Relaxed structures: F-43m GaAs(110) on Pca21 HfO2(110)

3 cells of GaAs(110) on 2 of HfO2(110), with [1-1-2] along [1-10]; the film is strained by +4.6% and +2.9% in the plane and −1.7% along its normal. The learned potential PET-MAD placed the film on the substrate, for up to three pairs of terminations. DFT then relaxed up to 6 Å on each side of the interface, with the rest of the substrate held and the rest of the film rigid, and the same atoms of each slab alone.

The strained slab of F-43m GaAs(110) alone (36 As and 36 Ga atoms), relaxed in r2SCAN+rVV10:
72
Lattice="0 7.2403 0 -10.0742 0 0 0 0 35.84" pbc="T T F"
As -4.948 0.882 6.954
As -1.591 3.296 6.953
As -8.307 5.708 6.955
Ga -2.592 1.137 7.607
Ga -9.31 3.55 7.608
Ga -5.951 5.964 7.608
Ga -5.708 2 9.023
Ga -2.35 4.414 9.023
Ga -9.066 6.827 9.023
As -8.208 1.961 9.087
As -4.85 4.375 9.086
As -1.492 6.788 9.087
As -4.872 0.798 11.035
As -1.514 3.212 11.034
As -8.23 5.625 11.035
Ga -2.358 0.816 11.057
Ga -9.075 3.229 11.057
Ga -5.717 5.642 11.057
As -8.218 1.99 13.008
Ga -5.712 2.018 13.008
As -4.86 4.403 13.008
Ga -2.354 4.431 13.008
Ga -9.07 6.845 13.008
As -1.502 6.817 13.008
As -4.86 0.783 14.972
Ga -2.354 0.811 14.972
Ga -9.07 3.224 14.972
As -1.502 3.197 14.972
As -8.218 5.61 14.972
Ga -5.712 5.638 14.972
As -8.218 1.99 16.936
Ga -5.712 2.018 16.936
As -4.86 4.403 16.936
Ga -2.354 4.431 16.936
Ga -9.07 6.845 16.936
As -1.502 6.817 16.936
As -4.86 0.783 18.9
Ga -2.354 0.811 18.9
Ga -9.07 3.224 18.9
As -1.502 3.197 18.9
As -8.218 5.61 18.9
Ga -5.712 5.638 18.9
As -8.218 1.99 20.864
Ga -5.712 2.018 20.864
As -4.86 4.403 20.864
Ga -2.354 4.431 20.864
Ga -9.07 6.845 20.864
As -1.502 6.817 20.864
As -4.86 0.783 22.828
Ga -2.354 0.811 22.828
Ga -9.07 3.224 22.828
As -1.502 3.197 22.828
As -8.218 5.61 22.828
Ga -5.712 5.638 22.828
As -8.233 2.008 24.802
Ga -5.718 2.026 24.782
As -4.875 4.421 24.802
Ga -2.36 4.439 24.782
As -1.517 6.835 24.802
Ga -9.076 6.853 24.782
As -4.856 0.769 26.758
Ga -2.352 0.803 26.826
Ga -9.068 3.216 26.826
As -1.498 3.182 26.758
As -8.214 5.595 26.758
Ga -5.71 5.63 26.826
Ga -5.949 2.348 28.259
Ga -2.591 4.761 28.259
Ga -9.307 7.175 28.259
As -8.314 2.104 28.905
As -4.956 4.517 28.905
As -1.598 6.931 28.905

The interface (36 As, 36 Ga, 40 Hf and 80 O atoms), relaxed in r2SCAN+rVV10:
192
Lattice="0 7.2403 0 -10.0742 0 0 0 0 56" pbc="T T F"
O -7.279 5.448 7.233
O -2.242 5.448 7.233
Hf -7.733 3.586 7.999
Hf -2.696 3.586 7.999
O -8.729 1.646 8.12
O -6.272 1.599 8.117
O -3.692 1.646 8.12
O -1.235 1.599 8.117
Hf -7.48 7.216 8.166
Hf -2.443 7.216 8.166
O -9.501 4.338 8.278
O -4.464 4.338 8.278
O -8.838 6.777 9.62
O -3.801 6.777 9.62
Hf -10.068 1.331 9.742
Hf -5.031 1.331 9.742
O -6.934 4.017 9.704
O -1.897 4.017 9.704
O -6.289 6.713 9.774
O -1.252 6.713 9.774
Hf -10.07 5.002 10.06
Hf -5.033 5.002 10.06
O -9.409 3.06 10.581
O -4.372 3.06 10.581
O -6.886 1.602 10.936
O -1.849 1.602 10.936
Hf -7.582 6.926 11.518
Hf -2.545 6.926 11.518
Hf -7.568 3.368 11.649
Hf -2.531 3.368 11.649
O -9.385 0.696 11.826
O -4.348 0.696 11.826
O -8.808 5.207 11.772
O -3.771 5.207 11.772
O -6.296 5.075 11.874
O -1.259 5.075 11.874
O -6.862 0.195 13.322
O -1.824 0.195 13.322
O -8.813 3.036 13.287
O -3.776 3.036 13.287
O -6.295 2.921 13.397
O -1.258 2.921 13.397
Hf -10.071 4.745 13.543
Hf -5.034 4.745 13.543
Hf -10.071 1.247 13.671
Hf -5.034 1.247 13.671
O -9.38 6.545 14.177
O -4.343 6.545 14.177
O -6.862 5.05 14.609
O -1.824 5.05 14.609
Hf -7.553 3.107 15.115
Hf -2.515 3.107 15.115
Hf -7.553 6.85 15.243
Hf -2.515 6.85 15.243
O -8.813 1.434 15.389
O -3.776 1.434 15.389
O -6.295 1.319 15.499
O -1.258 1.319 15.499
O -9.38 4.16 15.463
O -4.343 4.16 15.463
O -6.862 3.668 16.939
O -1.824 3.668 16.939
O -8.813 6.509 16.904
O -3.776 6.509 16.904
O -6.295 6.394 17.014
O -1.258 6.394 17.014
Hf -10.071 0.978 17.16
Hf -5.034 0.978 17.16
Hf -10.071 4.721 17.288
Hf -5.034 4.721 17.288
O -9.38 2.778 17.794
O -4.343 2.778 17.794
O -6.862 1.283 18.226
O -1.824 1.283 18.226
Hf -7.553 6.581 18.732
Hf -2.515 6.581 18.732
Hf -7.553 3.083 18.86
Hf -2.515 3.083 18.86
O -8.813 4.907 19.006
O -3.776 4.907 19.006
O -9.38 0.393 19.081
O -4.343 0.393 19.081
O -6.295 4.792 19.116
O -1.258 4.792 19.116
O -8.782 2.715 20.543
O -3.791 2.764 20.487
O -6.866 7.027 20.544
O -1.242 2.659 20.641
O -1.804 7.136 20.567
O -6.304 2.697 20.705
Hf -10.027 4.426 20.761
Hf -5.006 4.475 20.757
Hf -5.098 0.913 20.877
Hf 0 0.941 20.916
O -4.286 6.282 21.303
O -9.353 6.253 21.399
O -1.56 4.796 22.065
O -6.642 4.783 22.266
Hf -2.553 2.821 22.357
Hf -7.459 2.758 22.463
Hf -2.574 6.582 22.548
O -6.413 0.898 22.6
O -3.895 1.244 22.628
O -4.181 4.039 22.625
O -8.868 1.177 22.743
O -9.218 3.892 22.714
Hf -7.689 6.534 22.655
O -1.316 1.05 22.764
O -4.026 6.335 23.951
O -6.165 2.878 24.081
O -2.041 3.36 24.151
Hf -0.401 4.436 24.176
Hf -5.25 4.751 24.195
O -9.033 6.219 24.206
Hf -5.167 0.814 24.336
O -1.445 6.258 24.265
Hf -0.124 0.592 24.399
O -6.448 6.369 24.463
O -9.831 2.695 25.173
O -4.003 1.196 25.788
As -4.109 4.952 26.819
As -7.227 2.359 26.934
Ga -3.257 0.144 27.101
As -0.739 0.231 27.06
Ga -9.669 2.42 27.1
Ga -6.422 4.595 27.51
Ga -3.237 3.696 28.833
As -0.718 3.806 28.828
Ga -9.967 6.155 28.931
Ga -6.533 1.329 29.009
As -7.471 6.204 28.972
As -4.066 1.342 29.055
Ga -3.189 0.092 30.945
As -0.699 0.148 30.905
Ga -9.965 2.556 30.853
As -7.452 2.552 30.927
Ga -6.566 4.924 30.92
As -4.047 4.95 30.85
Ga -6.573 1.32 32.861
As -4.067 1.348 32.861
Ga -3.214 3.734 32.861
As -0.709 3.761 32.861
Ga -9.931 6.147 32.861
As -7.425 6.175 32.861
Ga -3.214 0.114 34.825
As -0.709 0.141 34.825
Ga -9.931 2.527 34.825
As -7.425 2.555 34.825
Ga -6.573 4.94 34.825
As -4.067 4.968 34.825
Ga -6.573 1.32 36.789
As -4.067 1.348 36.789
Ga -3.214 3.734 36.789
As -0.709 3.761 36.789
Ga -9.931 6.147 36.789
As -7.425 6.175 36.789
Ga -3.214 0.114 38.753
As -0.709 0.141 38.753
Ga -9.931 2.527 38.753
As -7.425 2.555 38.753
Ga -6.573 4.94 38.753
As -4.067 4.968 38.753
Ga -6.573 1.32 40.717
As -4.067 1.348 40.717
Ga -3.214 3.734 40.717
As -0.709 3.761 40.717
Ga -9.931 6.147 40.717
As -7.425 6.175 40.717
Ga -3.214 0.114 42.681
As -0.709 0.141 42.681
Ga -9.931 2.527 42.681
As -7.425 2.555 42.681
Ga -6.573 4.94 42.681
As -4.067 4.968 42.681
Ga -6.567 1.312 44.635
Ga -3.209 3.725 44.635
Ga -9.925 6.139 44.635
As -4.052 1.33 44.654
As -0.694 3.743 44.654
As -7.41 6.157 44.654
As -0.713 0.156 46.61
As -7.429 2.569 46.61
As -4.071 4.983 46.61
Ga -3.217 0.122 46.679
Ga -9.933 2.535 46.679
Ga -6.575 4.948 46.679
Ga -6.335 0.99 48.112
Ga -2.977 3.403 48.112
Ga -9.694 5.817 48.112
As -3.971 1.234 48.757
As -0.613 3.647 48.757
As -7.329 6.061 48.757
